Relaxed crystal structures

WO3N2H4 (P3221), relaxed in r2SCAN+rVV10:
{"group": "P3_221", "cell": {"a": 5.753, "c": 9.185}, "sites": [["W", "3a", 0.1915, 0, "2/3"], ["O", "3b", 0.7996, 0, "1/6"], ["O", "6c", 0.2374, 0.4931, 0.2525], ["N", "6c", 0.0062, 0.2564, 0.7546], ["H", "6c", 0.1242, 0.4508, 0.7199], ["H", "6c", 0.1836, 0.3873, 0.946]]}

NH4VO3 (Pbcm), relaxed in r2SCAN+rVV10:
{"group": "Pbcm", "cell": {"a": 4.763, "b": 11.744, "c": 5.77}, "sites": [["V", "4d", 0.4572, 0.1737, 0.25], ["O", "4d", 0.1146, 0.1709, 0.25], ["O", "4d", 0.5681, 0.0401, 0.25], ["O", "4c", 0.577, 0.25, 0], ["N", "4d", 0.9384, 0.4147, 0.25], ["H", "4d", 0.7505, 0.4601, 0.25], ["H", "4d", 0.1109, 0.4691, 0.25], ["H", "8e", 0.9442, 0.3633, 0.3933]]}

C4H3ON (P-1), relaxed in r2SCAN+rVV10:
{"group": "P-1", "cell": {"a": 8.899, "b": 5.242, "c": 3.672, "alpha": 92.49, "beta": 70.15, "gamma": 78.25}, "sites": [["C", "2i", 0.1631, 0.9589, -0.0253], ["C", "2i", 0.0537, 0.1988, 0.1486], ["C", "2i", 0.1082, 0.7617, 0.826], ["C", "2i", 0.4148, 0.0712, 0.0065], ["N", "2i", 0.3268, 0.9013, -0.0435], ["O", "2i", 0.3711, 0.3126, 0.0557], ["H", "2i", 0.3847, 0.7079, -0.0794], ["H", "2i", 0.0951, 0.3513, 0.2669], ["H", "2i", 0.1939, 0.5765, 0.6878]]}

AgOCN (P21/m), relaxed in r2SCAN+rVV10:
{"group": "P2_1/m", "cell": {"a": 5.604, "b": 6.114, "c": 3.275, "beta": 86.43}, "sites": [["Ag", "2a", 0, 0, 0], ["N", "2e", 0.2248, 0.25, 0.2046], ["C", "2e", 0.4239, 0.25, 0.3187], ["O", "2e", 0.6192, 0.25, 0.4404]]}

GeH2·NH3·H2O (P21), relaxed in r2SCAN+rVV10:
{"group": "P2_1", "cell": {"a": 5.334, "b": 4.077, "c": 8.921, "beta": 83.51}, "sites": [["Ge", "2a", 0.9432, 0.695, 0.4381], ["H", "2a", 0.6551, 0.6946, 0.4382], ["H", "2a", 0.0586, 0.6955, 0.2737], ["O", "2a", 0.1621, 0.1837, 0.9922], ["H", "2a", 0.044, 0.3718, 1.0013], ["H", "2a", 0.2704, 0.1973, 0.0765], ["N", "2a", 0.5131, 0.1951, 0.1931], ["H", "2a", 0.4855, 0.195, 0.3073], ["H", "2a", 0.6266, 0.3888, 0.1595], ["H", "2a", 0.6137, 0.9901, 0.1594]]}

SnH2·NH3·H2O (P21), relaxed in r2SCAN+rVV10:
{"group": "P2_1", "cell": {"a": 5.156, "b": 4.622, "c": 8.998, "beta": 81.46}, "sites": [["Sn", "2a", 0.951, 0.695, 0.4228], ["H", "2a", 0.6222, 0.695, 0.4052], ["H", "2a", 0.1273, 0.6945, 0.2465], ["O", "2a", 0.1479, 0.1778, 0.993], ["H", "2a", 0.0409, 0.3547, 0.0003], ["H", "2a", 0.2675, 0.1928, 0.0704], ["N", "2a", 0.5233, 0.1963, 0.1796], ["H", "2a", 0.4863, 0.1993, 0.2934], ["H", "2a", 0.639, 0.3702, 0.1463], ["H", "2a", 0.6298, 0.0147, 0.149]]}

GeH2·NH3·H2O (P21/c), relaxed in r2SCAN+rVV10:
{"group": "P2_1/c", "cell": {"a": 8.855, "b": 4.077, "c": 10.637, "beta": 86.04}, "sites": [["Ge", "4e", 0.4389, 0.2524, 0.2891], ["H", "4e", 0.4426, 0.2529, 0.4333], ["H", "4e", 0.2727, 0.2517, 0.2596], ["O", "4e", 0.9937, 0.724, 0.331], ["H", "4e", 0.0011, 0.9123, 0.2721], ["H", "4e", 0.0782, 0.7421, 0.3883], ["N", "4e", 0.1957, 0.7614, 0.5141], ["H", "4e", 0.3103, 0.7578, 0.5054], ["H", "4e", 0.1627, 0.9693, 0.5617], ["H", "4e", 0.1601, 0.5708, 0.5708]]}
